Relaxed structures: Pm-3m LaPb3(100) on Fm-3m Au(111)

3 cells of LaPb3(100) on 10 of Au(111), with [010] along [1-21]; the film is strained by +2.3% and −1.5% in the plane and −0.5% along its normal. The learned potential PET-MAD placed the film on the substrate, for up to three pairs of terminations. DFT then relaxed up to 6 Å on each side of the interface, with the rest of the substrate held and the rest of the film rigid, and the same atoms of each slab alone.

The interface (50 Au, 9 La and 27 Pb atoms), relaxed in r2SCAN+rVV10:
86
Lattice="0 5.0357 0 -14.5368 0 0 0 0 38.4" pbc="T T F"
Au -14.535 1.676 6.901
Au -11.628 1.676 6.901
Au -8.721 1.676 6.901
Au -5.813 1.676 6.901
Au -2.906 1.676 6.901
Au -13.082 4.194 6.901
Au -10.174 4.194 6.901
Au -7.267 4.194 6.901
Au -4.36 4.194 6.901
Au -1.452 4.194 6.901
Au -13.083 2.514 9.329
Au -10.176 2.514 9.329
Au -7.268 2.514 9.329
Au -4.361 2.514 9.329
Au -1.454 2.514 9.329
Au -11.629 5.032 9.329
Au -8.722 5.032 9.329
Au -5.814 5.032 9.329
Au -2.907 5.032 9.329
Au 0 5.032 9.329
Au -13.083 0.839 11.7
Au -10.176 0.839 11.7
Au -7.268 0.839 11.7
Au -4.361 0.839 11.7
Au -1.454 0.839 11.7
Au -11.629 3.357 11.7
Au -8.722 3.357 11.7
Au -5.815 3.357 11.7
Au -2.907 3.357 11.7
Au 0 3.357 11.7
Au -11.638 1.638 14.039
Au -2.879 1.649 14.04
Au 0.001 1.705 14.037
Au -8.71 1.714 14.053
Au -5.842 1.696 14.053
Au -13.065 4.189 14.081
Au -10.173 4.197 14.101
Au -7.27 4.215 14.075
Au -4.364 4.197 14.067
Au -1.46 4.191 14.061
Au -0.028 0.078 16.406
Au -10.228 2.353 16.443
Au -4.311 2.397 16.387
Au -8.672 0.127 16.467
Au -5.776 0.063 16.482
Au -13.103 2.433 16.486
Au -1.411 2.579 16.538
Au -2.943 4.913 16.542
Au -7.278 2.756 16.611
Au -11.6 4.782 16.598
Pb -7.066 1.153 18.963
Pb -2.213 1.222 19.007
Pb -11.895 1.271 18.991
La -14.312 3.743 19.083
La -9.471 3.727 19.063
La -4.66 3.717 19.073
Pb -14.322 1.21 21.466
Pb -9.477 1.213 21.462
Pb -4.642 1.216 21.461
Pb -7.061 3.695 21.486
Pb -2.215 3.731 21.473
Pb -11.897 3.76 21.48
Pb -11.903 1.214 23.917
Pb -7.058 1.214 23.917
Pb -2.212 1.214 23.917
La -14.326 3.732 23.917
La -9.48 3.732 23.917
La -4.635 3.732 23.917
Pb -14.326 1.214 26.364
Pb -9.48 1.214 26.364
Pb -4.635 1.214 26.364
Pb -11.903 3.732 26.364
Pb -7.058 3.732 26.364
Pb -2.212 3.732 26.364
La -14.331 3.728 28.686
La -9.486 3.728 28.686
La -4.64 3.728 28.686
Pb -11.903 1.209 29.177
Pb -7.057 1.209 29.177
Pb -2.212 1.209 29.177
Pb -11.909 3.723 31.408
Pb -7.063 3.723 31.408
Pb -2.218 3.723 31.408
Pb -14.321 1.218 31.453
Pb -9.476 1.218 31.453
Pb -4.63 1.218 31.453

The strained slab of Pm-3m LaPb3(100) alone (9 La and 27 Pb atoms), relaxed in r2SCAN+rVV10:
36
Lattice="0 5.0357 0 -14.5368 0 0 0 0 25.6" pbc="T T F"
Pb -11.908 1.196 6.485
Pb -7.062 1.196 6.485
Pb -2.216 1.196 6.485
La -14.33 3.714 6.801
La -9.485 3.714 6.801
La -4.639 3.714 6.801
Pb -14.328 1.198 9.018
Pb -9.482 1.198 9.018
Pb -4.636 1.198 9.018
Pb -11.905 3.718 9.05
Pb -7.06 3.718 9.05
Pb -2.214 3.718 9.05
Pb -11.904 1.198 11.479
Pb -7.059 1.198 11.479
Pb -2.213 1.198 11.479
La -14.327 3.715 11.479
La -9.482 3.715 11.479
La -4.636 3.715 11.479
Pb -14.327 1.198 13.925
Pb -9.482 1.198 13.925
Pb -4.636 1.198 13.925
Pb -11.904 3.715 13.925
Pb -7.059 3.715 13.925
Pb -2.213 3.715 13.925
La -14.333 3.712 16.248
La -9.487 3.712 16.248
La -4.641 3.712 16.248
Pb -11.904 1.192 16.738
Pb -7.059 1.192 16.738
Pb -2.213 1.192 16.738
Pb -14.323 1.202 19.014
Pb -9.477 1.202 19.014
Pb -4.631 1.202 19.014
Pb -11.91 3.706 18.969
Pb -7.065 3.706 18.969
Pb -2.219 3.706 18.969

The interface (50 Au, 9 La and 27 Pb atoms), relaxed in r2SCAN+rVV10:
86
Lattice="0 5.0357 0 -14.5368 0 0 0 0 38.4" pbc="T T F"
Au -14.535 1.676 7.005
Au -11.628 1.676 7.005
Au -8.721 1.676 7.005
Au -5.813 1.676 7.005
Au -2.906 1.676 7.005
Au -13.082 4.194 7.005
Au -10.174 4.194 7.005
Au -7.267 4.194 7.005
Au -4.36 4.194 7.005
Au -1.452 4.194 7.005
Au -13.083 2.514 9.433
Au -10.176 2.514 9.433
Au -7.268 2.514 9.433
Au -4.361 2.514 9.433
Au -1.454 2.514 9.433
Au -11.629 5.032 9.433
Au -8.722 5.032 9.433
Au -5.814 5.032 9.433
Au -2.907 5.032 9.433
Au 0 5.032 9.433
Au -13.083 0.839 11.804
Au -10.176 0.839 11.804
Au -7.268 0.839 11.804
Au -4.361 0.839 11.804
Au -1.454 0.839 11.804
Au -11.629 3.357 11.804
Au -8.722 3.357 11.804
Au -5.815 3.357 11.804
Au -2.907 3.357 11.804
Au 0 3.357 11.804
Au -14.528 1.682 14.162
Au -11.623 1.681 14.156
Au -8.721 1.693 14.177
Au -5.819 1.677 14.159
Au -2.907 1.678 14.155
Au -13.085 4.199 14.169
Au -10.173 4.194 14.163
Au -7.26 4.195 14.17
Au -4.357 4.207 14.172
Au -1.454 4.205 14.17
Au -1.448 2.482 16.533
Au -4.357 2.565 16.536
Au -8.718 5.001 16.526
Au -5.809 0.041 16.598
Au -2.893 0.005 16.605
Au -11.629 0.052 16.557
Au -10.178 2.517 16.604
Au -7.262 2.497 16.594
Au -13.075 2.552 16.576
Au -0.004 5.022 16.581
Pb -13.735 1.24 19.084
Pb -4.079 1.206 19.056
Pb -8.881 1.295 19.058
Pb -11.335 3.731 19.07
Pb -6.475 3.76 19.095
Pb -1.616 3.81 19.065
Pb -11.313 1.24 21.573
Pb -6.479 1.241 21.59
Pb -1.633 1.245 21.564
La -4.054 3.762 21.648
La -13.741 3.761 21.651
La -8.896 3.755 21.651
Pb -13.744 1.238 24.02
Pb -8.899 1.238 24.02
Pb -4.053 1.238 24.02
Pb -11.321 3.755 24.02
Pb -6.476 3.755 24.02
Pb -1.63 3.755 24.02
Pb -11.321 1.238 26.467
Pb -6.476 1.238 26.467
Pb -1.63 1.238 26.467
La -13.744 3.755 26.467
La -8.899 3.755 26.467
La -4.053 3.755 26.467
Pb -13.744 1.241 28.903
Pb -8.899 1.241 28.903
Pb -4.053 1.241 28.903
Pb -11.324 3.767 28.865
Pb -6.478 3.767 28.865
Pb -1.632 3.767 28.865
La -13.75 3.755 31.129
La -8.905 3.755 31.129
La -4.059 3.755 31.129
Pb -11.329 1.232 31.36
Pb -6.483 1.232 31.36
Pb -1.638 1.232 31.36

The strained slab of Pm-3m LaPb3(100) alone (9 La and 27 Pb atoms), relaxed in r2SCAN+rVV10:
36
Lattice="0 5.0357 0 -14.5368 0 0 0 0 25.6" pbc="T T F"
Pb -13.742 1.248 6.602
Pb -8.896 1.248 6.602
Pb -4.051 1.248 6.602
Pb -11.321 3.756 6.723
Pb -6.475 3.756 6.723
Pb -1.63 3.757 6.723
Pb -11.319 1.245 8.944
Pb -6.474 1.245 8.945
Pb -1.628 1.245 8.944
La -13.743 3.765 9.342
La -8.897 3.765 9.342
La -4.051 3.765 9.342
Pb -13.742 1.245 11.675
Pb -8.896 1.245 11.675
Pb -4.051 1.245 11.675
Pb -11.319 3.763 11.675
Pb -6.473 3.763 11.675
Pb -1.628 3.763 11.675
Pb -11.319 1.245 14.121
Pb -6.473 1.245 14.121
Pb -1.628 1.245 14.121
La -13.742 3.763 14.121
La -8.896 3.763 14.121
La -4.051 3.763 14.121
Pb -11.321 3.774 16.519
Pb -6.476 3.774 16.519
Pb -1.63 3.774 16.519
Pb -13.742 1.249 16.557
Pb -8.896 1.249 16.557
Pb -4.051 1.249 16.557
La -13.748 3.762 18.783
La -8.902 3.762 18.783
La -4.057 3.762 18.783
Pb -11.326 1.24 19.014
Pb -6.481 1.24 19.014
Pb -1.635 1.24 19.014
